Relaxed structures from a DFT study of a Si dangling bond (backed by three Si, a model of the Pb1 centre) near the interface of Si4O5N2 on Si(001)

They can include metastable forms and reference structures, such as a clean host or a free molecule. Learned potentials proposed many of the starting structures, and made any amorphous part.

A reaction's end (H7N22O55Si154, net moment 1 μB), relaxed in r2SCAN:
238
Lattice="11.5491 0 0 0 11.5491 0 -0.5436 -0.5228 28.8671" pbc="T T T"
Si 10.524 0.042 0.091
O 0.612 11.498 0.056
O 10.843 7.34 0.201
O 3.389 11.252 0.346
H 10.013 10.218 0.369
Si 2.183 3.551 0.619
Si 9.31 3.779 0.589
O 5.15 6.011 0.604
Si 4.589 7.526 0.685
Si 5.024 11.22 0.653
Si 5.196 3.275 0.822
Si 9.402 7.364 1.051
Si 2.276 7.621 1.096
Si 1.911 11.355 1.07
Si 9.617 1.671 1.74
O 5.619 8.058 1.828
Si 1.763 5.512 2.01
Si 5.512 1.447 2.131
Si 5.457 5.213 2.051
Si 1.864 1.811 2.213
Si 9.352 5.426 2.261
Si 9.367 9.309 2.314
Si 5.53 9.626 2.341
Si 1.752 9.456 2.413
Si 7.621 1.646 3.24
Si 11.368 1.805 3.385
Si 11.387 5.524 3.439
Si 3.623 5.539 3.503
Si 7.367 5.551 3.452
Si 3.714 1.704 3.627
Si 11.307 9.425 3.597
Si 7.485 9.537 3.622
Si 3.647 9.547 3.751
Si 7.501 3.58 4.738
Si 11.372 3.653 4.849
Si 7.43 7.496 4.834
Si 11.348 11.434 4.816
Si 7.564 -0.081 4.879
Si 3.695 3.662 4.918
Si 11.347 7.446 4.854
Si 3.666 7.484 4.888
Si 3.643 11.432 5.061
Si 1.738 3.643 6.237
Si 5.639 3.628 6.224
Si 9.415 3.661 6.171
Si 1.722 7.487 6.223
Si 9.395 7.489 6.18
Si 9.47 11.425 6.232
Si 5.572 7.486 6.261
Si 1.666 11.407 6.267
Si 5.638 11.411 6.264
Si 1.703 9.445 7.55
Si 9.438 9.45 7.534
Si 5.607 1.746 7.63
Si 1.719 1.752 7.628
Si 9.448 1.773 7.602
Si 1.739 5.578 7.601
Si 5.618 5.56 7.6
Si 9.417 5.583 7.567
Si 5.601 9.449 7.578
Si 11.351 5.595 8.95
Si 3.637 9.47 8.894
Si 7.529 9.465 8.928
Si 11.355 9.461 8.921
Si 3.664 1.731 8.951
Si 7.527 1.741 8.968
Si 11.363 1.758 8.98
Si 3.678 5.579 8.956
Si 7.525 5.597 8.969
Si -0.175 -0.184 10.329
Si 7.52 -0.181 10.337
Si 3.67 3.642 10.305
Si -0.174 3.669 10.323
Si 7.518 3.659 10.304
Si -0.172 7.561 10.286
Si 3.657 7.565 10.267
Si 7.53 7.556 10.294
Si 3.653 11.357 10.305
Si 9.436 3.625 11.641
Si 5.581 7.64 11.62
Si 9.464 7.586 11.64
Si 1.761 -0.188 11.707
Si 5.562 -0.176 11.678
Si 9.455 -0.172 11.697
Si 1.763 3.634 11.673
Si 5.594 3.666 11.655
Si 1.749 7.538 11.669
Si 9.485 5.598 12.86
Si 5.538 5.681 12.863
Si 5.565 1.741 13.037
Si 1.757 5.572 12.983
Si 1.746 1.733 13.088
Si 9.447 1.742 13.075
Si 1.811 9.443 13.09
Si 5.618 9.507 13.121
Si 9.452 9.477 13.084
Si 7.518 5.767 14.054
Si -0.209 5.426 14.269
Si 3.698 5.664 14.325
Si 7.483 1.716 14.397
Si -0.144 9.403 14.401
Si -0.181 1.693 14.465
Si 3.68 1.799 14.458
Si 3.72 9.449 14.54
Si 7.559 9.616 14.522
Si 7.337 3.853 15.299
Si -0.116 7.356 15.539
Si 7.532 7.544 15.599
Si -0.165 -0.262 15.815
Si 3.752 -0.114 15.836
Si 3.621 3.8 15.761
Si -0.253 3.604 15.856
Si 3.739 7.467 15.887
Si 7.632 -0.023 16.065
Si 9.081 3.862 16.757
Si 5.632 4.442 16.812
Si 9.493 7.092 16.779
Si 1.692 6.882 16.946
Si 1.762 0.162 17.038
H 1.738 1.661 17.04
Si 5.785 6.796 16.959
Si 1.717 4.372 17.079
Si 5.599 -0.05 17.331
N 9.296 5.436 17.415
Si 9.697 -0.049 17.464
O 8.32 2.761 17.787
O 1.384 7.858 18.242
O 5.383 10.106 18.236
N 5.672 1.341 18.444
O 6.054 3.953 18.36
N 9.785 7.646 18.419
O 10.285 1.124 18.487
O 6.284 6.981 18.518
O 9.471 10.247 18.473
Si 6.919 2.601 18.614
O 2.016 3.712 18.561
Si 9.717 6.015 18.947
Si 1.87 -0.051 19.375
O 11.153 5.451 19.449
Si 9.393 8.946 19.429
N 3.585 -0.101 19.64
O 3.427 8.672 19.589
Si 4.447 9.939 19.579
Si 1.816 8.382 19.705
Si 4.571 1.321 19.814
N 1.074 1.493 19.949
Si 7.144 7.066 19.892
Si 10.893 1.345 19.993
Si 1.954 3.04 20.04
N 7.808 8.667 20.025
O 7.427 2.327 20.116
N 8.496 5.933 20.117
N 1.198 10.001 20.075
N 3.515 2.528 20.59
O 1.367 7.104 20.689
O 7.582 -0.3 20.813
O 10.166 2.553 20.803
Si 0.461 5.699 20.812
O 10.375 9.054 20.773
O 5.43 9.706 20.843
O 10.604 0.029 20.879
H 6.159 6.829 20.947
O 1.347 4.298 20.976
Si 7.037 9.749 21.087
Si 7.094 1.192 21.246
Si -0.105 10.232 21.18
N 5.409 1.169 21.366
Si 9.026 5.66 21.72
N 10.759 5.857 22.015
H 2.94 0.532 22.109
Si 3.92 1.621 22.094
Si 9.312 2.713 22.197
O 8.626 4.171 22.203
O 8.09 1.659 22.433
O 8.139 6.72 22.559
O 7.357 9.292 22.623
O 0.52 10.454 22.673
Si 7.279 7.836 23.336
O 10.337 2.551 23.436
O 5.694 7.439 23.375
O 3.996 2.053 23.666
H 1.228 4.668 23.721
Si 10.972 6.153 23.699
O 10.857 7.749 24.01
Si 1.011 10.95 24.164
H 7.108 4.401 24.342
N 0.862 5.424 24.284
O 3.281 8.121 24.29
O 2.536 -0.05 24.37
O 9.665 5.553 24.467
O 0.099 0.638 24.664
Si 4.749 7.525 24.683
Si 10.485 1.748 24.829
Si 3.611 1.044 24.926
N 7.881 7.765 24.941
N 0.89 9.513 25.09
O 9.104 0.965 25.16
N 7.132 4.97 25.177
Si 8.415 6.096 25.348
Si 10.907 8.778 25.269
O 9.804 9.961 25.266
O 4.929 0.255 25.443
O 4.615 6.038 25.361
Si 2.225 8.542 25.463
N 5.417 8.614 25.84
Si 1.34 5.536 25.932
Si 8.93 -0.415 25.989
O 10.844 2.811 25.989
N 7.32 10.565 26.039
O 3.047 1.962 26.132
O 1.822 7.088 26.111
Si 7.103 8.838 26.063
Si 5.745 5.154 26.162
O 2.488 4.488 26.388
O 10.81 7.952 26.646
O 2.983 9.371 26.614
Si 5.958 -0.091 26.67
N 5.11 3.682 26.792
Si 3.413 3.299 27.011
N 0.003 5.289 27
N 8.888 6.156 26.975
Si 4.466 9.087 27.177
O 6.493 1.296 27.312
Si -0.426 3.647 27.344
O 6.289 6.047 27.416
O 9.511 -0.059 27.465
Si 10.48 6.576 27.463
O 7.478 8.382 27.582
H 1.659 7.451 27.716
Si 6.089 2.757 27.93
N 5.143 10.506 27.894
Si 7.628 6.785 27.964
O 0.737 2.848 28.133
O 4.311 7.872 28.222
O 9.932 3.649 28.409
O 7.464 3.417 28.467
O 1.114 7.553 28.511
N 3.193 2.986 28.722

A reaction's end (H7N22O55Si154, net moment 1 μB), relaxed in r2SCAN:
238
Lattice="11.5491 0 0 0 11.5491 0 -0.5436 -0.5228 28.8671" pbc="T T T"
O 10.911 7.332 0.182
O 3.514 11.233 0.518
Si 2.209 3.508 0.648
Si 9.284 3.836 0.583
O 5.128 5.977 0.568
Si 4.548 7.487 0.644
Si 10.048 11.406 0.617
Si 5.125 11.204 0.714
O 0.103 11.332 0.679
Si 5.222 3.244 0.831
Si 1.827 11.321 0.857
Si 9.453 7.434 1.027
Si 2.261 7.485 1.032
O 5.574 8.005 1.807
Si 9.452 1.806 1.864
Si 5.465 5.207 2.027
Si 1.784 5.449 2.031
Si 9.44 9.531 2.027
Si 1.834 1.726 2.129
Si 5.532 1.448 2.176
Si 9.373 5.498 2.238
Si 1.78 9.414 2.207
Si 5.587 9.572 2.329
Si 7.562 1.727 3.348
Si 11.355 1.807 3.353
Si 11.399 5.515 3.433
Si 7.379 5.572 3.426
Si 11.341 9.423 3.446
Si 3.643 5.516 3.499
Si 7.591 9.565 3.5
Si 3.666 1.668 3.582
Si 3.636 9.516 3.644
Si 11.355 11.403 4.743
Si 7.483 3.64 4.782
Si 11.376 3.638 4.834
Si 3.669 7.487 4.839
Si 7.484 7.538 4.767
Si 11.356 7.479 4.784
Si 3.684 3.623 4.892
Si 7.567 11.449 4.855
Si 3.623 11.384 4.997
Si 9.422 7.487 6.145
Si 1.737 3.638 6.222
Si 5.612 3.633 6.226
Si 9.424 3.66 6.168
Si 1.723 7.497 6.175
Si 5.596 7.514 6.19
Si 1.659 11.391 6.221
Si 5.622 11.382 6.215
Si 9.485 11.4 6.189
Si 9.431 5.586 7.547
Si 1.699 9.439 7.523
Si 9.444 9.438 7.511
Si 1.718 1.733 7.596
Si 5.606 1.721 7.594
Si 9.454 1.748 7.571
Si 1.734 5.587 7.566
Si 5.613 5.587 7.559
Si 5.598 9.443 7.553
Si 3.664 1.714 8.923
Si 7.527 1.715 8.936
Si 3.675 5.594 8.925
Si 7.523 5.592 8.934
Si 11.357 5.591 8.934
Si 11.355 9.447 8.904
Si 3.632 9.459 8.872
Si 7.529 9.451 8.903
Si 11.365 1.738 8.956
Si 3.672 3.638 10.266
Si 7.514 3.643 10.267
Si -0.174 3.654 10.297
Si 7.525 7.543 10.274
Si -0.174 7.55 10.276
Si 3.647 7.561 10.258
Si -0.177 11.35 10.314
Si 3.65 11.344 10.288
Si 7.518 11.35 10.319
Si 1.765 3.621 11.647
Si 5.592 3.65 11.628
Si 9.431 3.608 11.614
Si 5.577 7.624 11.608
Si 9.457 7.57 11.626
Si 1.758 -0.206 11.695
Si 5.559 -0.196 11.664
Si 9.451 -0.191 11.683
Si 1.742 7.526 11.665
Si 9.477 5.578 12.843
Si 5.534 5.661 12.85
Si 5.56 1.724 13.02
Si 1.752 5.553 12.971
Si 1.743 1.719 13.069
Si 9.439 1.726 13.057
Si 1.8 9.429 13.09
Si 5.612 9.488 13.114
Si 9.445 9.458 13.077
Si 7.513 5.742 14.047
Si -0.218 5.407 14.256
Si 3.693 5.641 14.318
Si -0.188 1.677 14.448
Si 7.478 1.693 14.387
Si 3.672 1.779 14.445
Si -0.157 9.387 14.407
Si 3.712 9.427 14.536
Si 7.554 9.59 14.519
Si 7.33 3.828 15.295
Si -0.127 7.332 15.538
Si 7.53 7.515 15.6
Si -0.185 -0.269 15.819
Si 3.736 -0.133 15.828
Si -0.265 3.582 15.843
Si 3.612 3.776 15.757
Si 3.735 7.442 15.885
Si 7.622 -0.048 16.064
Si 9.069 3.83 16.758
Si 5.624 4.414 16.81
Si 9.488 7.053 16.789
Si 1.684 6.853 16.941
Si 1.747 0.139 17.038
Si 5.782 6.767 16.962
H 1.728 1.638 17.059
Si 1.702 4.342 17.075
Si 5.584 -0.074 17.321
N 9.288 5.397 17.43
Si 9.684 -0.07 17.488
O 8.308 2.728 17.79
O 1.369 7.817 18.247
O 5.367 10.08 18.226
N 5.657 1.311 18.443
O 6.044 3.923 18.358
N 9.777 7.603 18.431
O 10.247 1.087 18.547
O 6.29 6.939 18.523
O 9.48 10.206 18.48
Si 6.906 2.569 18.616
O 1.98 3.683 18.564
Si 9.705 5.976 18.963
Si 1.848 -0.084 19.376
Si 9.391 8.906 19.436
O 11.135 5.412 19.481
N 3.564 -0.134 19.632
O 3.418 8.638 19.581
Si 4.432 9.909 19.567
Si 1.81 8.346 19.704
Si 4.546 1.289 19.803
Si 7.142 7.03 19.901
Si 10.872 1.295 20.048
N 1.05 1.459 19.968
Si 1.928 3.011 20.042
N 7.803 8.634 20.028
O 7.409 2.294 20.123
N 8.494 5.895 20.147
N 1.191 9.962 20.084
N 3.491 2.497 20.582
O 1.364 7.073 20.699
O 7.566 -0.329 20.817
Si 0.453 5.673 20.833
O 10.372 8.999 20.784
O 5.416 9.676 20.83
O 10.609 -0.029 20.932
O 10.151 2.478 20.902
O 1.335 4.268 20.991
H 6.151 6.804 20.954
Si 7.022 9.717 21.08
Si 7.055 1.157 21.246
Si -0.103 10.168 21.201
N 5.375 1.127 21.357
Si 9.027 5.622 21.753
H 2.904 0.502 22.108
Si 3.889 1.588 22.083
N 10.765 5.851 22.055
Si 9.263 2.644 22.273
O 8.644 4.133 22.254
O 8.004 1.627 22.468
O 8.109 6.668 22.584
O 7.331 9.25 22.616
O 0.527 10.353 22.704
Si 7.241 7.799 23.333
O 5.649 7.421 23.385
O 10.193 2.403 23.564
O 3.966 2.029 23.654
Si 10.976 6.164 23.74
H 1.397 4.886 23.751
O 10.795 7.76 24.067
Si 1.011 10.886 24.181
O 2.52 -0.079 24.392
H 7.099 4.364 24.352
N 0.884 5.507 24.364
O 3.232 8.072 24.369
O 9.672 5.535 24.491
O 0.067 0.541 24.691
Si 4.721 7.493 24.708
Si 3.591 1.037 24.927
N 7.846 7.739 24.936
Si 10.489 1.666 24.966
N 7.125 4.942 25.181
N 0.89 9.48 25.171
Si 8.397 6.076 25.339
O 4.609 6.006 25.376
Si 10.903 8.744 25.351
O 4.907 0.253 25.453
O 9.816 9.927 25.481
O 9.214 0.919 25.632
Si 2.211 8.486 25.57
N 5.379 8.604 25.843
O 10.976 2.808 25.986
Si 1.367 5.565 26.026
Si 7.066 8.82 26.047
N 7.277 10.541 26.005
O 3.027 1.956 26.13
Si 5.744 5.127 26.176
O 1.85 7.093 26.316
Si 8.888 11.017 26.273
O 2.496 4.48 26.427
Si 5.954 -0.09 26.665
O 10.901 7.908 26.729
O 2.983 9.425 26.664
N 5.108 3.655 26.794
Si 3.413 3.278 27.032
N 0.01 5.262 27.045
N 8.877 6.151 26.965
Si 4.492 9.1 27.212
O 6.522 1.292 27.291
Si -0.388 3.614 27.371
O 6.293 6.034 27.417
H 1.941 10.434 27.389
Si 10.461 6.515 27.455
H 0.35 10.706 27.497
O 7.461 8.373 27.563
Si 6.099 2.742 27.927
N 5.174 10.515 27.908
O 1.213 10.915 27.875
O 9.191 11.003 27.869
Si 7.626 6.785 27.967
O 0.766 2.823 28.16
O 4.339 7.878 28.227
O 7.455 3.46 28.439
O 9.927 3.566 28.381
N 3.213 2.943 28.736

A reaction's end (H7N22O55Si154, net moment 1 μB), relaxed in r2SCAN:
238
Lattice="11.5491 0 0 0 11.5491 0 -0.5436 -0.5228 28.8671" pbc="T T T"
O 10.903 7.239 0.19
O 0.241 11.363 0.313
Si 4.553 11.423 0.301
Si 10.156 11.402 0.529
Si 9.273 3.806 0.584
Si 2.199 3.601 0.682
Si 4.764 7.635 0.732
O 5.357 6.127 0.762
Si 5.2 3.238 0.866
H 4.375 10.084 0.929
Si 9.455 7.417 1.009
Si 1.717 11.487 1.02
Si 2.438 7.633 1.147
O 5.86 8.418 1.647
Si 9.493 1.765 1.848
Si 9.567 9.532 2.007
Si 5.412 1.259 2.061
Si 5.531 5.193 2.123
Si 1.829 5.555 2.06
Si 9.379 5.487 2.239
Si 1.776 1.871 2.261
Si 1.906 9.545 2.347
Si 5.742 9.756 2.6
Si 7.522 1.636 3.268
Si 11.303 1.85 3.442
Si 11.415 5.551 3.436
Si 3.675 5.516 3.544
Si 7.438 5.536 3.5
Si 11.413 9.468 3.498
Si 3.673 1.65 3.604
Si 7.791 9.547 3.611
Si 3.733 9.529 3.782
Si 7.498 3.563 4.773
Si 7.565 7.508 4.828
Si 11.393 7.497 4.809
Si 11.369 11.434 4.806
Si 7.623 -0.09 4.901
Si 3.716 3.614 4.915
Si 11.372 3.695 4.879
Si 3.715 7.467 4.906
Si 3.664 11.414 5.087
Si 1.756 3.637 6.239
Si 5.645 3.626 6.243
Si 9.424 3.66 6.199
Si 1.75 7.495 6.212
Si 5.655 7.518 6.229
Si 9.48 7.486 6.204
Si 9.515 -0.114 6.257
Si 1.679 11.402 6.273
Si 5.675 11.399 6.266
Si 9.465 9.451 7.548
Si 1.737 1.747 7.633
Si 5.641 1.735 7.635
Si 9.488 1.775 7.628
Si 1.76 5.58 7.593
Si 5.653 5.583 7.581
Si 9.454 5.581 7.588
Si 1.718 9.44 7.555
Si 5.627 9.45 7.586
Si 3.688 1.721 8.948
Si 3.705 5.594 8.941
Si 3.654 9.463 8.895
Si 7.551 9.459 8.937
Si 11.375 9.452 8.936
Si 7.554 1.733 8.977
Si -0.154 1.75 9.002
Si -0.166 5.579 8.964
Si 7.547 5.599 8.97
Si 3.692 3.643 10.288
Si -0.15 3.659 10.34
Si 7.534 3.655 10.303
Si -0.16 7.548 10.295
Si 3.665 7.562 10.274
Si 7.539 7.551 10.302
Si 3.665 11.349 10.306
Si -0.158 11.354 10.343
Si 7.535 11.359 10.345
Si 9.448 3.613 11.643
Si 5.588 7.63 11.628
Si 9.472 7.573 11.647
Si 1.776 -0.202 11.715
Si 5.572 -0.19 11.681
Si 9.466 -0.186 11.705
Si 1.789 3.625 11.675
Si 5.607 3.656 11.651
Si 1.757 7.527 11.679
Si 9.485 5.584 12.861
Si 5.54 5.667 12.866
Si 5.567 1.728 13.035
Si 1.763 5.558 12.988
Si 1.755 1.721 13.089
Si 9.448 1.729 13.078
Si 1.81 9.431 13.101
Si 5.618 9.494 13.128
Si 9.454 9.463 13.092
Si 7.519 5.745 14.058
Si -0.211 5.408 14.266
Si 3.7 5.645 14.329
Si 7.482 1.694 14.4
Si -0.148 9.391 14.415
Si -0.181 1.677 14.461
Si 3.682 1.781 14.46
Si 3.718 9.43 14.546
Si 7.558 9.597 14.529
Si 7.322 3.828 15.301
Si -0.127 7.336 15.539
Si 7.523 7.522 15.6
Si -0.187 -0.268 15.828
Si 3.738 -0.132 15.837
Si -0.269 3.583 15.85
Si 3.61 3.778 15.764
Si 3.73 7.446 15.889
Si 7.618 -0.044 16.075
Si 9.061 3.83 16.76
Si 5.618 4.417 16.817
Si 9.481 7.06 16.779
Si 1.679 6.848 16.939
Si 1.746 0.148 17.037
H 1.731 1.647 17.046
Si 5.772 6.77 16.955
Si 1.695 4.343 17.072
Si 5.578 -0.074 17.334
N 9.282 5.404 17.41
Si 9.673 -0.066 17.489
O 8.296 2.738 17.799
O 1.36 7.81 18.239
O 5.356 10.079 18.233
O 6.034 3.926 18.366
N 9.761 7.608 18.419
O 10.229 1.099 18.538
N 5.645 1.314 18.45
O 6.266 6.953 18.512
O 9.459 10.21 18.476
Si 6.895 2.572 18.627
O 1.968 3.678 18.555
Si 9.691 5.978 18.946
Si 1.834 -0.084 19.37
Si 9.369 8.906 19.429
O 11.123 5.412 19.454
N 3.549 -0.136 19.633
O 3.4 8.635 19.579
Si 4.414 9.906 19.571
Si 1.79 8.341 19.698
Si 4.528 1.29 19.808
Si 7.121 7.028 19.889
Si 10.85 1.296 20.045
N 1.029 1.454 19.963
Si 1.905 3.007 20.033
N 7.782 8.632 20.022
O 7.397 2.289 20.13
N 8.465 5.884 20.111
N 1.166 9.959 20.05
N 3.467 2.499 20.57
O 1.336 7.069 20.689
O 7.534 -0.331 20.815
Si 0.427 5.665 20.821
O 10.355 8.991 20.771
O 5.395 9.669 20.835
O 10.571 -0.041 20.899
O 10.138 2.47 20.919
H 6.128 6.793 20.937
O 1.302 4.257 20.975
Si 7.001 9.712 21.08
Si -0.124 10.168 21.171
Si 7.03 1.154 21.254
N 5.35 1.143 21.368
Si 8.991 5.606 21.717
N 10.718 5.828 22.016
H 2.892 0.501 22.098
Si 3.853 1.608 22.079
O 8.586 4.122 22.216
Si 9.229 2.646 22.278
O 7.986 1.612 22.476
O 8.101 6.676 22.538
O 7.31 9.245 22.614
O 0.529 10.375 22.649
O 5.65 7.367 23.33
Si 7.231 7.782 23.31
O 3.87 2.087 23.64
O 10.137 2.452 23.595
Si 10.926 6.093 23.709
H 0.974 4.425 23.764
O 10.812 7.676 24.093
Si 0.973 10.891 24.145
N 0.797 5.295 24.25
O 3.243 8.084 24.228
H 7.075 4.354 24.347
O 2.472 -0.054 24.377
O 9.601 5.487 24.442
O 0 0.532 24.614
Si 4.7 7.467 24.632
Si 3.546 1.057 24.899
N 7.824 7.717 24.915
Si 10.443 1.646 24.961
N 0.852 9.468 25.073
N 7.098 4.923 25.182
O 4.909 0.285 25.308
Si 8.375 6.056 25.335
Si 10.886 8.726 25.342
O 4.585 6 25.354
Si 2.161 8.443 25.396
O 9.765 9.891 25.449
O 9.166 0.895 25.618
N 5.351 8.585 25.765
Si 1.294 5.454 25.894
O 10.986 2.726 26.019
O 1.713 7.004 25.954
Si 7.028 8.8 26.011
N 7.223 10.523 25.988
O 3.042 1.92 26.173
Si 5.718 5.127 26.168
Si 8.849 10.984 26.247
O 2.455 4.434 26.38
Si 5.87 -0.103 26.57
O 2.88 9.189 26.636
O 10.867 7.921 26.735
N 5.079 3.665 26.814
Si 3.389 3.279 27.035
N -0.032 5.215 26.973
N 8.882 6.16 26.952
Si 4.411 9.007 27.115
O 6.406 1.256 27.281
Si -0.413 3.593 27.37
O 6.299 6.012 27.409
Si 10.488 6.507 27.448
O 7.405 8.369 27.538
N 4.942 10.53 27.743
Si 6.054 2.718 27.932
Si 7.623 6.788 27.944
H 1.802 7.889 27.918
O 9.094 10.98 27.856
O 4.353 7.76 28.129
O 0.738 2.855 28.223
O 9.889 3.552 28.364
O 7.43 3.386 28.457
O 1.329 7.264 28.477
O 2.415 -0.353 28.81
N 3.201 3.025 28.766

A reaction's end (H7N22O55Si154, net moment 1 μB), relaxed in HSE06:
238
Lattice="11.5491 0 0 0 11.5491 0 -0.5436 -0.5228 28.8671" pbc="T T T"
O 10.895 7.369 0.027
O 0.417 11.293 0.333
O 3.301 11.269 0.354
Si 10.322 11.409 0.531
Si 9.301 3.817 0.564
O 5.174 6.037 0.62
Si 2.212 3.562 0.675
Si 4.662 7.556 0.697
Si 4.944 11.25 0.651
Si 5.186 3.298 0.836
Si 9.466 7.463 0.977
Si 1.858 11.342 1.167
Si 2.424 7.633 1.333
Si 9.578 1.783 1.825
O 5.724 8.127 1.77
Si 9.58 9.58 1.985
Si 5.49 1.469 2.134
Si 5.494 5.232 2.063
Si 1.802 5.508 2.068
Si 1.854 1.835 2.249
Si 9.415 5.519 2.197
Si 5.601 9.69 2.306
Si 1.858 9.501 2.573
Si 7.596 1.729 3.261
Si 11.367 1.865 3.424
Si 7.429 5.617 3.413
Si 7.661 9.666 3.432
Si 3.679 5.582 3.532
Si 11.407 5.569 3.45
Si 3.718 1.737 3.643
Si 11.329 9.463 3.587
Si 3.792 9.585 3.818
Si 7.517 3.659 4.738
Si 7.526 7.613 4.727
Si 11.373 -0.078 4.822
Si 7.618 -0.04 4.843
Si 3.718 3.697 4.935
Si 11.388 3.708 4.876
Si 3.727 7.52 4.924
Si 11.364 7.494 4.857
Si 3.698 -0.066 5.099
Si 9.496 -0.086 6.231
Si 1.759 3.695 6.249
Si 5.669 3.692 6.228
Si 9.426 3.707 6.179
Si 1.752 7.541 6.216
Si 9.419 7.535 6.175
Si 5.676 7.561 6.217
Si 1.698 -0.11 6.267
Si 5.706 -0.097 6.261
Si 9.459 9.49 7.528
Si 1.745 1.79 7.62
Si 5.656 1.794 7.617
Si 9.47 1.812 7.597
Si 1.76 5.633 7.595
Si 5.667 5.633 7.574
Si 9.434 5.63 7.562
Si 1.728 9.484 7.553
Si 5.642 9.495 7.569
Si 3.699 1.765 8.929
Si 3.713 5.643 8.931
Si 11.37 5.638 8.941
Si 3.669 9.504 8.884
Si 7.557 9.502 8.93
Si 11.373 9.497 8.917
Si -0.163 1.791 8.971
Si 7.558 1.778 8.97
Si 7.55 5.637 8.969
Si 3.674 -0.157 10.293
Si -0.162 -0.149 10.324
Si 7.537 -0.147 10.337
Si -0.154 3.705 10.308
Si 3.699 3.687 10.271
Si 7.538 3.695 10.299
Si -0.16 7.597 10.282
Si 3.673 7.606 10.268
Si 7.547 7.593 10.295
Si 1.788 3.668 11.645
Si 5.609 3.693 11.638
Si 9.455 3.654 11.628
Si 9.478 7.619 11.636
Si 5.596 7.67 11.617
Si 1.776 -0.16 11.692
Si 5.576 -0.151 11.669
Si 9.47 -0.143 11.693
Si 1.759 7.571 11.661
Si 9.496 5.626 12.845
Si 5.546 5.703 12.848
Si 5.57 1.766 13.02
Si 1.767 5.599 12.965
Si 1.757 1.765 13.064
Si 9.453 1.771 13.063
Si 1.811 9.473 13.081
Si 5.624 9.533 13.116
Si 9.458 9.505 13.081
Si 7.525 5.781 14.038
Si -0.202 5.448 14.252
Si 3.705 5.68 14.308
Si -0.175 1.721 14.444
Si 7.486 1.731 14.383
Si 3.683 1.82 14.439
Si -0.143 9.429 14.403
Si 3.719 9.466 14.528
Si 7.562 9.635 14.519
Si 7.331 3.866 15.281
Si -0.12 7.372 15.53
Si 7.53 7.551 15.582
Si 3.616 3.815 15.742
Si -0.184 -0.224 15.807
Si 3.736 -0.093 15.815
Si -0.26 3.626 15.834
Si 3.74 7.476 15.866
Si 7.62 -0.006 16.058
Si 9.064 3.863 16.743
Si 5.625 4.452 16.791
Si 9.483 7.082 16.761
Si 5.782 6.799 16.937
Si 1.695 6.875 16.915
Si 1.747 0.2 17.014
H 1.73 1.699 17.025
Si 1.708 4.377 17.055
Si 5.574 -0.032 17.312
N 9.278 5.432 17.409
Si 9.677 -0.031 17.469
O 8.296 2.765 17.778
O 1.389 7.83 18.227
O 5.354 10.125 18.218
O 6.034 3.953 18.339
N 5.642 1.35 18.434
N 9.753 7.637 18.404
O 9.47 10.239 18.45
O 10.232 1.116 18.541
O 1.981 3.718 18.547
O 6.275 6.984 18.501
Si 6.894 2.604 18.6
Si 9.684 6.015 18.937
Si 1.84 -0.044 19.345
Si 9.38 8.944 19.405
O 11.112 5.448 19.452
N 3.551 -0.095 19.619
O 3.413 8.675 19.577
Si 4.419 9.951 19.553
Si 1.807 8.376 19.677
Si 4.532 1.327 19.79
N 1.039 1.494 19.946
Si 7.13 7.077 19.871
Si 10.865 1.32 20.036
Si 1.916 3.045 20.02
N 7.795 8.676 20.009
N 1.184 9.993 20.034
O 7.394 2.32 20.107
N 8.47 5.934 20.121
N 3.471 2.525 20.576
O 1.344 7.107 20.677
O 10.37 9.029 20.742
O 7.549 -0.298 20.828
Si 0.433 5.707 20.794
O 5.403 9.714 20.814
O 10.614 -0.007 20.914
O 10.143 2.485 20.912
H 6.142 6.857 20.932
O 1.319 4.309 20.961
Si 7.005 9.748 21.063
Si 7.033 1.191 21.232
Si -0.1 10.188 21.157
N 5.355 1.165 21.343
Si 8.998 5.642 21.716
N 10.735 5.874 22.011
H 2.89 0.511 22.088
Si 3.864 1.604 22.068
O 8.635 4.155 22.229
Si 9.242 2.663 22.268
O 7.973 1.664 22.458
O 8.072 6.662 22.58
O 7.296 9.254 22.595
O 0.549 10.352 22.65
Si 7.197 7.806 23.301
O 5.607 7.426 23.365
O 3.938 2.029 23.645
O 10.141 2.427 23.582
H 1.487 5.173 23.639
Si 10.928 6.216 23.68
O 10.708 7.815 23.936
Si 0.996 10.873 24.137
H 7.002 4.386 24.282
N 0.849 5.574 24.313
O 2.491 -0.074 24.376
O 3.184 8.015 24.352
O 9.661 5.578 24.483
O 0.017 0.509 24.608
Si 4.69 7.489 24.693
Si 3.566 1.034 24.913
Si 10.47 1.636 24.943
N 7.79 7.745 24.911
N 7.071 4.94 25.122
N 0.849 9.446 25.092
Si 8.331 6.081 25.269
Si 10.852 8.748 25.252
O 4.885 0.254 25.436
O 4.582 6.003 25.362
O 9.756 9.902 25.449
Si 2.174 8.495 25.533
O 9.199 0.903 25.629
N 5.339 8.605 25.83
O 11.026 2.728 25.985
Si 1.327 5.537 25.961
Si 7.023 8.824 26.035
O 3.017 1.957 26.125
N 7.25 10.542 26.051
Si 5.716 5.123 26.153
O 1.819 7.079 26.336
Si 8.882 11.003 26.276
O 2.463 4.473 26.38
O 10.846 7.796 26.556
O 2.929 9.394 26.623
Si 5.903 -0.092 26.669
N 5.088 3.659 26.786
N 8.784 6.1 26.907
Si 3.394 3.285 27.01
N -0.026 5.218 26.974
Si 4.413 9.104 27.177
O 6.454 1.285 27.315
Si -0.399 3.568 27.346
Si 10.367 6.434 27.3
O 6.252 6.023 27.406
O 7.425 8.354 27.542
H 1.466 7.435 27.77
Si 6.064 2.745 27.939
Si 7.587 6.774 27.939
N 5.072 10.52 27.892
O 9.242 10.98 27.859
O 0.725 2.847 28.227
O 4.246 7.877 28.207
O 9.87 3.574 28.288
O 7.428 3.421 28.478
N 3.19 3.009 28.723
O 1.153 7.706 28.694
H 0.161 7.599 28.783
